Relaxed structures from a DFT study of the reaction H* → H(g) (desorption of a radical) at a surface As atom on otherwise clean GaAs(001)-β2(2×4)

They can include metastable forms and reference structures, such as a clean host or a free molecule. Learned potentials proposed many of the starting structures, and made any amorphous part.

A slab (As56Ga44H25, net moment 1 μB), relaxed in r2SCAN+rVV10 with the first 56 atoms held:
125
Lattice="15.9741 0 0 0 15.9741 0 0 0 22.5" pbc="T T F"
H 0.833 0 6
H 3.16 0 6
H 7.154 0 6
H 8.82 0 6
H 11.147 0 6
H 15.141 0 6
H 3.16 3.994 6
H 4.827 3.994 6
H 7.154 3.994 6
H 11.147 3.994 6
H 12.814 3.994 6
H 15.141 3.994 6
H 0.833 7.987 6
H 3.16 7.987 6
H 7.154 7.987 6
H 8.82 7.987 6
H 11.147 7.987 6
H 15.141 7.987 6
H 3.16 11.981 6
H 4.827 11.981 6
H 7.154 11.981 6
H 11.147 11.981 6
H 12.814 11.981 6
H 15.141 11.981 6
As 1.997 0 6.994
As 5.99 0 6.994
As 9.984 0 6.994
As 13.977 0 6.994
As 1.997 3.994 6.994
As 5.99 3.994 6.994
As 9.984 3.994 6.994
As 13.977 3.994 6.994
As 1.997 7.987 6.994
As 5.99 7.987 6.994
As 9.984 7.987 6.994
As 13.977 7.987 6.994
As 1.997 11.981 6.994
As 5.99 11.981 6.994
As 9.984 11.981 6.994
As 13.977 11.981 6.994
Ga 1.997 1.997 8.406
Ga 5.99 1.997 8.406
Ga 9.984 1.997 8.406
Ga 13.977 1.997 8.406
Ga 1.997 5.99 8.406
Ga 5.99 5.99 8.406
Ga 9.984 5.99 8.406
Ga 13.977 5.99 8.406
Ga 1.997 9.984 8.406
Ga 5.99 9.984 8.406
Ga 9.984 9.984 8.406
Ga 13.977 9.984 8.406
Ga 1.997 13.977 8.406
Ga 5.99 13.977 8.406
Ga 9.984 13.977 8.406
Ga 13.977 13.977 8.406
As 4.013 2.008 9.808
As 11.974 1.96 9.757
As 0.047 2.076 9.758
As 8.004 2.087 9.81
As 8.006 5.905 9.81
As 4.015 5.979 9.811
As 4.013 10.001 9.806
As 8.006 10.043 9.815
As 11.972 9.95 9.757
As 0.047 10.064 9.758
As 8.003 13.895 9.805
As 4.014 13.973 9.809
As 12.047 5.99 9.913
As 15.956 5.952 9.897
As 15.956 13.941 9.897
As 12.049 13.978 9.902
Ga 8.057 0.003 11.067
Ga 4.067 7.993 11.147
Ga 8.089 7.961 11.102
Ga 4.076 0.004 11.161
Ga 12.335 0.071 11.227
Ga 15.782 0.106 11.162
Ga 12.297 8.073 11.246
Ga 15.769 8.092 11.156
Ga 12.171 3.872 11.286
Ga 15.906 3.92 11.347
Ga 4.095 3.991 11.286
Ga 12.208 11.877 11.262
Ga 15.912 11.91 11.346
Ga 4.095 11.987 11.283
Ga 8.053 11.972 11.339
Ga 8.08 4.008 11.371
As 1.94 8.005 12.444
As 10.15 15.957 12.413
As 1.949 0.017 12.452
As 6.089 0.006 12.465
As 10.153 7.945 12.47
As 6.082 8.002 12.456
As 14.077 0.734 12.818
As 14.03 3.271 12.811
As 2.083 3.988 12.76
As 6.063 3.979 12.838
As 10.094 3.978 12.779
As 14.07 8.722 12.814
As 14.034 11.26 12.812
As 2.085 11.988 12.758
As 6.059 11.993 12.834
As 10.09 11.982 12.764
Ga 9.496 1.84 13.787
Ga 2.683 1.853 13.826
Ga 2.62 6.143 13.804
Ga 2.662 9.849 13.812
Ga 9.499 9.845 13.782
Ga 2.671 14.135 13.804
Ga 9.466 14.119 13.8
Ga 5.924 6.176 14.041
Ga 6.084 1.787 14.117
Ga 10.184 6.11 14.138
Ga 6.041 9.803 14.086
Ga 6.076 14.187 14.103
As 8.033 6.868 15.226
As 4.134 1.249 15.617
As 8.05 1.252 15.598
As 4.071 6.741 15.608
As 4.111 9.25 15.607
As 8.015 9.321 15.592
As 4.125 14.716 15.603
As 8.029 14.716 15.609
H 7.97 6.436 16.672
